Relaxed structures: In0.4375Ga0.5625As/GaAs0.5Sb0.5 on In0.5Al0.5As(001)

Each layer is strained to the substrate's lattice, and an alloy is one quasirandom cell.

Bulk GaAs0.5Sb0.5, strained in its (001) plane (8 As, 16 Ga and 8 Sb atoms), relaxed in r2SCAN+rVV10:
32
Lattice="8.3099 0 0 0 8.3099 0 0 0 11.7557" pbc="T T T"
Ga 8.202 4.046 0.74
Ga 8.301 0.091 0.838
Ga 4.278 4.154 0.843
Ga 4.154 0.007 0.936
Sb 2.053 4.134 2.248
As 2.042 0.038 2.259
As 6.26 0.026 2.256
As 6.274 4.124 2.263
Ga 6.327 6.238 3.586
Ga 6.243 2.067 3.673
Ga 1.967 6.344 3.672
Ga 2.074 1.981 3.764
As 4.187 2.035 5.086
As 8.283 2.048 5.09
Sb 4.175 6.257 5.102
As 8.273 6.269 5.087
Ga 8.303 4.156 6.407
Ga 8.218 0.008 6.511
Ga 4.156 4.032 6.507
Ga 4.264 0.108 6.611
Sb 2.054 0.035 8.041
As 6.274 0.045 8.022
Sb 2.042 4.114 8.031
Sb 6.263 4.128 8.031
Ga 6.237 6.352 9.437
Ga 6.337 1.974 9.551
Ga 2.082 6.228 9.551
Ga 1.957 2.074 9.666
Sb 4.182 2.049 11.071
As 8.265 2.036 11.082
Sb 4.196 6.267 11.071
Sb 8.276 6.255 11.063

A superlattice of the two layers (38 As, 38 Ga, 10 In and 10 Sb atoms), relaxed in r2SCAN:
96
Lattice="8.3099 0 0 0 8.3099 0 0 0 35.0538" pbc="T T T"
Ga 4.168 4.092 0.704
In 8.287 4.165 0.658
In 8.267 8.301 0.7
Ga 4.195 0.057 0.774
As 2.168 4.221 2.118
As 6.133 4.135 2.193
As 2.153 8.239 2.158
As 6.154 0.021 2.272
Ga 6.188 2.105 3.637
Ga 2.132 6.213 3.567
Ga 6.18 6.207 3.584
In 2.103 2.093 3.651
As 0 6.144 4.893
As 4.156 6.227 5.024
As 8.191 2.174 5.052
As 4.259 2.077 5.154
Ga 8.265 4.206 6.438
Ga 4.181 4.192 6.455
Ga 4.194 8.269 6.461
In 8.273 8.267 6.462
As 2.08 4.162 7.763
As 2.19 0 7.858
As 6.211 4.266 7.884
As 6.121 8.205 7.977
In 2.149 2.109 9.404
In 6.176 2.104 9.414
In 2.138 6.206 9.402
Ga 6.173 6.211 9.408
As 8.206 6.225 10.769
As 0.011 2.083 10.89
As 4.262 6.206 10.982
As 4.16 2.098 11.107
In 8.272 4.195 12.411
Ga 4.191 8.267 12.409
In 8.284 8.267 12.39
Ga 4.199 4.194 12.453
As 2.169 4.275 13.845
As 2.176 8.188 13.83
As 6.142 8.301 13.916
As 6.146 4.159 13.97
In 2.125 2.075 15.277
Ga 6.181 2.051 15.306
Ga 2.12 6.234 15.33
Ga 6.202 6.254 15.323
As 8.212 2.057 16.697
As 8.302 6.248 16.676
As 4.25 2.064 16.82
As 4.174 6.247 16.754
Ga 8.217 4.144 18.031
Ga 8.288 0.009 18.103
Ga 4.258 4.172 18.123
Ga 4.177 8.294 18.18
As 2.051 0.016 19.511
Sb 2.053 4.145 19.55
As 6.267 4.157 19.541
As 6.259 8.302 19.54
Ga 6.248 2.068 20.935
Ga 6.311 6.235 20.904
Ga 2.069 1.967 21.03
Ga 1.98 6.35 20.974
As 4.187 2.03 22.37
As 8.283 2.043 22.375
Sb 4.17 6.257 22.43
As 8.277 6.27 22.386
Ga 8.307 4.152 23.708
Ga 8.222 0.009 23.815
Ga 4.153 4.019 23.819
Ga 4.264 0.114 23.926
As 6.28 0.047 25.339
Sb 6.268 4.124 25.345
Sb 2.05 0.039 25.364
Sb 2.037 4.11 25.353
Ga 6.242 6.352 26.762
Ga 6.343 1.972 26.88
Ga 2.075 6.228 26.883
Ga 1.951 2.074 27.001
Sb 4.184 2.045 28.394
As 8.263 2.036 28.431
Sb 4.198 6.271 28.399
Sb 8.272 6.258 28.418
Ga 8.196 4.042 29.86
Ga 4.285 4.151 29.918
Ga 4.152 0.011 30.032
Ga 8.304 0.099 29.967
Sb 2.076 4.129 31.338
As 2.063 0.048 31.39
As 6.241 0.04 31.377
As 6.25 4.111 31.381
Ga 6.301 6.239 32.688
Ga 6.199 2.064 32.841
Ga 1.994 6.327 32.778
Ga 2.117 2.007 32.901
As 8.272 6.252 34.131
As 8.298 2.06 34.166
As 4.171 2.05 34.342
Sb 4.182 6.254 34.254
